Relaxed structures from a DFT study of In on Si's site at the perfect 60° dislocation in Si (Fd-3m)

They can include metastable forms and reference structures, such as a clean host or a free molecule. Learned potentials proposed many of the starting structures, and made any amorphous part.

The defect in the dipole's cell (InSi575), relaxed in r2SCAN:
576
Lattice="18.2425 -18.9558 -1.0481 21.6862 18.9558 0.6063 0 0 15.3992" pbc="T T T"
Si 23.818 -0.4 -0.184
Si 25.958 0.446 -0.19
Si 17.623 -2.761 -0.065
Si 19.821 -16.203 0.008
Si 22.105 -15.406 0.02
Si 20.052 -6.719 0.048
Si 22.264 -5.922 0.047
Si 15.473 -3.597 0.003
Si 22.106 -3.555 -0.036
Si 24.315 -2.737 -0.018
Si 15.493 -15.422 0.062
Si 15.642 -13.074 0.133
Si 22.269 -13.04 0.07
Si 24.54 -12.281 0.11
Si 17.846 -12.246 0.086
Si 17.893 -9.887 0.105
Si 24.586 -9.892 0.107
Si 20.103 -9.083 0.08
Si 13.499 -6.834 0.143
Si 26.847 -6.683 0.122
Si 15.641 -5.951 0.084
Si 11.299 -3.178 0.14
In 29.154 -3.245 0.116
Si 13.539 -9.153 0.172
Si 26.834 -9.094 0.167
Si 29.106 -5.877 0.188
Si 11.339 -9.884 0.342
Si 10.893 -0.93 0.328
Si 31.707 -2.576 0.37
Si 32.303 -0.288 0.448
Si 9.129 -6.142 0.48
Si 38.8 -0.424 0.51
Si 34.548 0.429 0.515
Si 6.914 -6.785 0.604
Si 9.145 -3.857 0.589
Si 34.966 2.752 0.726
Si 4.997 -2.745 0.755
Si 30.788 3.838 0.892
Si 33.022 6.766 0.877
Si 5.438 -0.409 0.967
Si 7.712 0.312 1.036
Si 1.148 0.411 0.971
Si 30.806 6.122 1.002
Si 8.401 2.621 1.132
Si 28.596 9.866 1.14
Si 29.04 0.889 1.154
Si 28.638 3.142 1.339
Si 10.842 3.291 1.341
Si 10.841 5.743 1.296
Si 26.437 6.815 1.337
Si 13.087 9.055 1.315
Si 26.397 9.134 1.309
Si 24.304 13.069 1.348
Si 17.674 5.913 1.434
Si 24.291 5.941 1.398
Si 13.096 6.631 1.359
Si 19.886 6.71 1.433
Si 19.835 9.074 1.402
Si 15.342 9.861 1.374
Si 22.046 9.881 1.377
Si 22.097 12.24 1.395
Si 15.391 12.257 1.372
Si 17.666 13.021 1.412
Si 24.465 15.42 1.419
Si 15.622 2.724 1.495
Si 22.306 2.748 1.545
Si 17.83 3.547 1.516
Si 24.455 3.59 1.479
Si 17.843 15.391 1.462
Si 20.126 16.188 1.474
Si 13.975 -0.456 1.672
Si 20.535 -0.411 1.726
Si 16.114 0.387 1.661
Si 22.713 0.406 1.734
Si 27.153 -0.272 1.791
Si 18.758 -15.4 1.945
Si 18.751 -3.567 1.877
Si 14.374 -2.806 1.922
Si 20.935 -2.76 1.867
Si 16.523 -16.237 1.969
Si 18.93 -13.039 2.002
Si 21.168 -12.238 1.996
Si 21.221 -9.869 2.005
Si 16.795 -9.098 2.035
Si 23.458 -9.079 2.021
Si 16.738 -6.744 2.01
Si 23.426 -6.697 1.984
Si 18.923 -5.928 1.965
Si 25.661 -5.88 2.016
Si 12.362 -3.908 2.044
Si 25.517 -3.489 1.966
Si 14.574 -12.263 2.065
Si 14.611 -9.926 2.094
Si 27.975 -9.927 2.111
Si 30.233 -6.661 2.138
Si 12.435 -6.19 2.12
Si 27.701 -2.559 2.1
Si 32.518 -5.879 2.243
Si 10.236 -9.164 2.304
Si 32.701 -3.488 2.298
Si 31.179 0.705 2.256
Si 10.23 -6.865 2.366
Si 35.026 -2.766 2.368
Si 35.516 -0.428 2.44
Si 8.128 -2.95 2.547
Si 37.78 0.38 2.458
Si 5.866 -5.963 2.551
Si 5.943 -3.637 2.65
Si 33.953 3.614 2.667
Si 10.847 -0.897 2.773
Si 31.748 2.931 2.759
Si 34.054 5.943 2.775
Si 2.194 -0.397 2.898
Si 4.481 0.406 2.936
Si 8.57 -0.668 2.957
Si 4.954 2.743 2.994
Si 29.714 6.827 2.975
Si 29.697 9.129 3.037
Si 7.3 3.464 3.059
Si 7.419 5.854 3.093
Si 27.549 6.043 3.244
Si 9.709 6.597 3.198
Si 11.974 9.878 3.239
Si 25.308 9.935 3.226
Si 12.149 2.625 3.321
Si 14.286 5.874 3.306
Si 16.519 6.692 3.346
Si 23.187 6.732 3.321
Si 16.48 9.072 3.309
Si 23.134 9.086 3.296
Si 18.719 9.86 3.326
Si 18.774 12.23 3.335
Si 25.346 12.261 3.26
Si 21.015 13.031 3.33
Si 25.54 2.82 3.434
Si 14.396 3.492 3.384
Si 21.174 3.559 3.449
Si 27.643 3.718 3.368
Si 21.003 5.918 3.365
Si 21.199 15.392 3.39
Si 23.441 16.221 3.372
Si 12.69 0.307 3.501
Si 18.99 2.749 3.463
Si 17.219 -0.423 3.629
Si 19.383 0.401 3.622
Si 23.917 -0.388 3.685
Si 26.071 0.523 3.698
Si 15.484 -3.602 3.848
Si 22.085 -3.551 3.824
Si 17.631 -2.767 3.792
Si 24.292 -2.743 3.844
Si 19.824 -16.196 3.86
Si 15.463 -15.433 3.899
Si 22.105 -15.394 3.87
Si 22.273 -13.028 3.919
Si 17.839 -12.253 3.934
Si 20.1 -9.086 3.928
Si 20.05 -6.72 3.895
Si 15.64 -5.957 3.939
Si 22.262 -5.92 3.894
Si 11.221 -2.997 3.852
Si 15.629 -13.079 3.972
Si 24.546 -12.265 3.958
Si 17.888 -9.892 3.953
Si 24.594 -9.872 3.955
Si 26.85 -9.074 4.014
Si 13.512 -6.874 4.048
Si 26.839 -6.648 3.966
Si 29.089 -5.759 4.019
Si 29.054 -3.3 3.995
Si 13.543 -9.184 4.052
Si 11.336 -9.907 4.197
Si 31.505 -2.643 4.179
Si 32.063 -0.308 4.202
Si 9.138 -6.096 4.317
Si 34.406 0.407 4.323
Si 6.924 -6.757 4.445
Si 9.138 -3.799 4.412
Si 38.817 -0.428 4.369
Si 5.021 -2.746 4.622
Si 34.921 2.732 4.56
Si 33.012 6.741 4.735
Si 1.141 0.418 4.819
Si 30.799 3.782 4.765
Si 5.54 -0.421 4.858
Si 30.798 6.079 4.864
Si 7.882 0.291 4.975
Si 8.434 2.626 4.993
Si 28.6 9.891 4.984
Si 26.424 6.857 5.132
Si 26.394 9.167 5.129
Si 10.857 3.297 5.2
Si 10.848 5.745 5.151
Si 24.289 5.956 5.248
Si 13.102 6.624 5.218
Si 13.094 9.041 5.175
Si 15.345 9.859 5.228
Si 22.046 9.882 5.228
Si 22.099 12.243 5.248
Si 15.392 12.254 5.222
Si 24.31 13.065 5.21
Si 15.61 2.724 5.343
Si 28.715 2.979 5.324
Si 24.439 3.606 5.342
Si 17.671 5.909 5.286
Si 19.884 6.708 5.286
Si 19.834 9.074 5.253
Si 17.669 13.016 5.265
Si 17.866 15.381 5.326
Si 24.48 15.419 5.283
Si 20.139 16.185 5.332
Si 22.296 2.755 5.39
Si 17.825 3.541 5.366
Si 13.841 -0.502 5.495
Si 16.008 0.376 5.496
Si 20.543 -0.411 5.559
Si 22.708 0.411 5.55
Si 18.747 -3.572 5.735
Si 20.926 -2.76 5.723
Si 27.238 -0.32 5.677
Si 16.504 -16.234 5.81
Si 18.748 -15.403 5.793
Si 21.165 -12.24 5.847
Si 23.416 -6.702 5.834
Si 18.929 -5.931 5.816
Si 12.288 -3.74 5.807
Si 25.535 -3.505 5.792
Si 14.374 -2.81 5.759
Si 18.924 -13.042 5.851
Si 14.59 -12.278 5.921
Si 21.217 -9.871 5.855
Si 16.799 -9.097 5.886
Si 23.456 -9.083 5.871
Si 16.745 -6.742 5.86
Si 12.387 -6.064 5.936
Si 25.652 -5.889 5.872
Si 27.79 -2.641 5.873
Si 14.628 -9.952 5.954
Si 27.975 -9.914 5.959
Si 30.225 -6.609 5.977
Si 10.239 -9.146 6.144
Si 32.516 -5.869 6.087
Si 32.637 -3.476 6.119
Si 10.221 -6.844 6.205
Si 34.99 -2.758 6.187
Si 35.464 -0.42 6.247
Si 31.368 0.649 6.219
Si 37.752 0.384 6.285
Si 5.885 -5.958 6.407
Si 8.192 -2.95 6.42
Si 29.088 0.878 6.405
Si 5.99 -3.628 6.513
Si 33.994 3.62 6.53
Si 31.807 2.932 6.633
Si 34.07 5.946 6.63
Si 2.177 -0.392 6.73
Si 4.444 0.419 6.746
Si 4.955 2.75 6.836
Si 29.706 6.847 6.815
Si 8.773 -0.725 6.915
Si 7.301 3.482 6.9
Si 7.42 5.869 6.937
Si 29.7 9.146 6.877
Si 9.71 6.608 7.046
Si 27.573 3.889 7.133
Si 27.5 6.172 7.06
Si 23.139 9.093 7.147
Si 11.965 9.908 7.069
Si 25.327 9.911 7.087
Si 25.365 12.248 7.115
Si 12.152 2.593 7.181
Si 14.395 3.479 7.24
Si 14.284 5.862 7.163
Si 21.011 5.917 7.216
Si 16.516 6.687 7.198
Si 23.192 6.743 7.173
Si 16.479 9.068 7.161
Si 18.718 9.857 7.178
Si 18.772 12.225 7.188
Si 21.011 13.027 7.182
Si 21.198 15.387 7.245
Si 23.431 16.225 7.218
Si 18.99 2.749 7.313
Si 25.556 2.795 7.258
Si 21.175 3.556 7.302
Si 17.214 -0.42 7.443
Si 12.753 0.28 7.425
Si 23.817 -0.402 7.516
Si 19.39 0.401 7.452
Si 25.958 0.443 7.507
Si 17.613 -2.762 7.635
Si 19.822 -16.2 7.708
Si 22.108 -15.401 7.72
Si 20.048 -6.722 7.748
Si 22.259 -5.925 7.746
Si 15.466 -3.599 7.703
Si 22.099 -3.558 7.663
Si 24.31 -2.74 7.681
Si 15.476 -15.435 7.762
Si 15.634 -13.083 7.833
Si 22.274 -13.032 7.77
Si 17.84 -12.252 7.786
Si 24.548 -12.268 7.81
Si 17.889 -9.892 7.804
Si 24.595 -9.873 7.807
Si 20.1 -9.086 7.779
Si 13.498 -6.835 7.843
Si 26.843 -6.645 7.82
Si 15.639 -5.951 7.783
Si 29.09 -3.301 7.836
Si 11.299 -3.178 7.839
Si 13.538 -9.153 7.872
Si 26.852 -9.072 7.866
Si 29.098 -5.756 7.885
Si 11.339 -9.884 8.041
Si 10.894 -0.93 8.029
Si 31.539 -2.638 8.051
Si 32.226 -0.327 8.144
Si 9.129 -6.142 8.18
Si 38.798 -0.423 8.21
Si 34.502 0.394 8.214
Si 6.915 -6.784 8.304
Si 9.146 -3.857 8.288
Si 34.943 2.729 8.426
Si 5.003 -2.745 8.454
Si 30.79 3.839 8.591
Si 33.021 6.767 8.577
Si 5.442 -0.409 8.667
Si 7.715 0.313 8.736
Si 1.148 0.412 8.671
Si 30.806 6.124 8.701
Si 8.403 2.622 8.832
Si 28.597 9.867 8.839
Si 29.041 0.911 8.852
Si 28.636 3.159 9.04
Si 10.844 3.292 9.041
Si 10.842 5.745 8.995
Si 26.437 6.817 9.038
Si 13.085 9.063 9.014
Si 26.397 9.135 9.009
Si 24.306 13.068 9.048
Si 17.675 5.912 9.134
Si 24.289 5.946 9.094
Si 13.095 6.635 9.059
Si 19.887 6.709 9.133
Si 19.837 9.073 9.102
Si 15.342 9.864 9.074
Si 22.047 9.881 9.078
Si 22.099 12.239 9.096
Si 15.387 12.26 9.072
Si 17.663 13.022 9.112
Si 24.473 15.419 9.118
Si 15.623 2.719 9.195
Si 22.305 2.749 9.241
Si 17.829 3.546 9.217
Si 24.452 3.597 9.169
Si 17.833 15.391 9.162
Si 20.122 16.189 9.174
Si 13.974 -0.457 9.373
Si 20.53 -0.411 9.422
Si 16.114 0.385 9.362
Si 22.708 0.405 9.43
Si 27.176 -0.293 9.455
Si 18.755 -15.4 9.643
Si 18.742 -3.569 9.572
Si 25.538 -3.494 9.639
Si 14.372 -2.807 9.623
Si 20.923 -2.76 9.559
Si 16.518 -16.238 9.667
Si 18.929 -13.039 9.701
Si 21.167 -12.237 9.695
Si 21.22 -9.869 9.704
Si 16.794 -9.099 9.734
Si 23.458 -9.079 9.722
Si 16.736 -6.745 9.709
Si 23.42 -6.698 9.684
Si 18.92 -5.93 9.664
Si 25.655 -5.881 9.723
Si 12.361 -3.909 9.746
Si 27.787 -2.611 9.683
Si 14.572 -12.264 9.765
Si 14.61 -9.927 9.794
Si 27.975 -9.919 9.811
Si 30.224 -6.615 9.843
Si 12.435 -6.191 9.82
Si 32.517 -5.878 9.948
Si 10.235 -9.164 10.004
Si 32.636 -3.49 9.992
Si 34.99 -2.763 10.049
Si 31.166 0.706 9.968
Si 10.23 -6.864 10.066
Si 35.501 -0.431 10.137
Si 8.13 -2.95 10.247
Si 37.77 0.38 10.153
Si 5.867 -5.963 10.251
Si 5.945 -3.638 10.35
Si 33.95 3.611 10.367
Si 10.848 -0.898 10.474
Si 31.746 2.932 10.46
Si 34.052 5.941 10.474
Si 2.198 -0.396 10.595
Si 4.484 0.407 10.634
Si 8.571 -0.668 10.657
Si 4.956 2.744 10.693
Si 29.714 6.827 10.675
Si 29.696 9.129 10.737
Si 7.301 3.467 10.758
Si 7.421 5.859 10.792
Si 27.549 6.045 10.945
Si 9.71 6.601 10.897
Si 11.964 9.903 10.922
Si 25.309 9.934 10.927
Si 12.149 2.624 11.021
Si 14.288 5.868 11.001
Si 16.52 6.692 11.045
Si 23.189 6.73 11.022
Si 16.481 9.073 11.009
Si 23.136 9.084 10.996
Si 18.721 9.859 11.024
Si 18.775 12.228 11.033
Si 25.347 12.261 10.96
Si 21.016 13.03 11.029
Si 25.544 2.817 11.108
Si 14.398 3.488 11.081
Si 21.175 3.558 11.149
Si 27.645 3.72 11.074
Si 21.005 5.917 11.065
Si 21.206 15.391 11.082
Si 23.447 16.221 11.067
Si 12.691 0.306 11.201
Si 18.991 2.748 11.162
Si 17.22 -0.425 11.328
Si 19.383 0.4 11.322
Si 23.914 -0.387 11.375
Si 26.071 0.521 11.367
Si 15.484 -3.602 11.548
Si 22.084 -3.553 11.499
Si 17.632 -2.768 11.492
Si 24.29 -2.742 11.521
Si 19.824 -16.196 11.557
Si 15.462 -15.434 11.598
Si 22.105 -15.394 11.568
Si 22.273 -13.028 11.618
Si 17.838 -12.253 11.633
Si 20.1 -9.086 11.627
Si 20.05 -6.72 11.594
Si 15.64 -5.957 11.639
Si 22.262 -5.921 11.595
Si 11.221 -2.998 11.554
Si 15.628 -13.079 11.671
Si 24.546 -12.265 11.657
Si 17.888 -9.892 11.652
Si 24.594 -9.872 11.656
Si 26.85 -9.074 11.716
Si 13.512 -6.874 11.747
Si 26.838 -6.648 11.672
Si 29.087 -5.759 11.742
Si 29.05 -3.3 11.658
Si 13.542 -9.185 11.751
Si 11.336 -9.908 11.897
Si 31.5 -2.643 11.904
Si 32.058 -0.308 11.912
Si 9.138 -6.097 12.017
Si 34.404 0.406 12.027
Si 6.924 -6.758 12.146
Si 9.138 -3.799 12.114
Si 38.817 -0.429 12.061
Si 5.021 -2.746 12.321
Si 34.919 2.731 12.26
Si 33.011 6.74 12.435
Si 1.141 0.418 12.513
Si 30.795 3.78 12.467
Si 5.54 -0.422 12.557
Si 30.796 6.077 12.563
Si 7.882 0.29 12.673
Si 8.434 2.626 12.692
Si 28.6 9.89 12.684
Si 10.848 5.745 12.848
Si 26.425 6.855 12.834
Si 26.394 9.166 12.83
Si 10.857 3.297 12.898
Si 24.293 5.945 12.944
Si 13.103 6.622 12.903
Si 13.095 9.039 12.855
Si 15.344 9.86 12.925
Si 22.047 9.88 12.928
Si 22.099 12.241 12.947
Si 15.391 12.256 12.929
Si 24.31 13.064 12.909
Si 15.611 2.723 13.042
Si 28.715 2.965 13.028
Si 24.447 3.592 13.033
Si 17.672 5.909 12.985
Si 19.885 6.707 12.985
Si 19.835 9.073 12.953
Si 17.669 13.015 12.96
Si 17.867 15.381 12.999
Si 24.48 15.419 12.981
Si 20.14 16.185 13.013
Si 22.299 2.753 13.087
Si 17.827 3.54 13.066
Si 13.843 -0.502 13.195
Si 16.01 0.375 13.196
Si 22.712 0.411 13.249
Si 20.548 -0.413 13.256
Si 27.207 -0.289 13.338
Si 18.757 -3.571 13.43
Si 20.94 -2.761 13.416
Si 16.509 -16.233 13.507
Si 18.751 -15.403 13.49
Si 18.925 -13.041 13.55
Si 21.165 -12.241 13.546
Si 23.422 -6.702 13.535
Si 18.931 -5.93 13.516
Si 12.29 -3.74 13.508
Si 25.504 -3.498 13.46
Si 14.376 -2.811 13.46
Si 27.693 -2.581 13.45
Si 14.591 -12.277 13.62
Si 21.217 -9.872 13.554
Si 16.801 -9.096 13.585
Si 23.455 -9.084 13.572
Si 16.747 -6.741 13.56
Si 12.387 -6.065 13.636
Si 25.656 -5.886 13.579
Si 14.629 -9.951 13.654
Si 27.976 -9.921 13.66
Si 30.233 -6.656 13.682
Si 10.239 -9.147 13.844
Si 32.516 -5.866 13.794
Si 32.692 -3.468 13.823
Si 10.221 -6.845 13.905
Si 35.024 -2.762 13.868
Si 35.479 -0.419 13.943
Si 31.371 0.646 13.932
Si 37.761 0.384 13.979
Si 5.884 -5.958 14.107
Si 8.19 -2.95 14.121
Si 29.084 0.855 14.107
Si 5.987 -3.628 14.213
Si 33.994 3.621 14.231
Si 31.806 2.931 14.332
Si 34.07 5.947 14.329
Si 2.174 -0.393 14.427
Si 4.442 0.417 14.444
Si 4.953 2.748 14.534
Si 29.705 6.846 14.515
Si 8.771 -0.725 14.614
Si 7.3 3.48 14.598
Si 7.418 5.865 14.637
Si 29.7 9.145 14.577
Si 9.708 6.604 14.744
Si 27.575 3.882 14.835
Si 27.501 6.165 14.761
Si 23.14 9.088 14.846
Si 11.976 9.882 14.751
Si 25.326 9.911 14.787
Si 25.364 12.248 14.815
Si 12.152 2.593 14.88
Si 14.394 3.482 14.937
Si 14.283 5.865 14.857
Si 21.012 5.916 14.915
Si 16.516 6.687 14.896
Si 23.196 6.735 14.871
Si 16.478 9.067 14.859
Si 18.716 9.858 14.876
Si 18.771 12.226 14.886
Si 21.011 13.028 14.879
Si 21.191 15.388 14.937
Si 23.426 16.225 14.913
Si 18.994 2.747 15.012
Si 25.555 2.792 14.962
Si 21.179 3.555 15.002
Si 17.218 -0.419 15.144
Si 12.753 0.28 15.123
Si 19.395 0.399 15.152
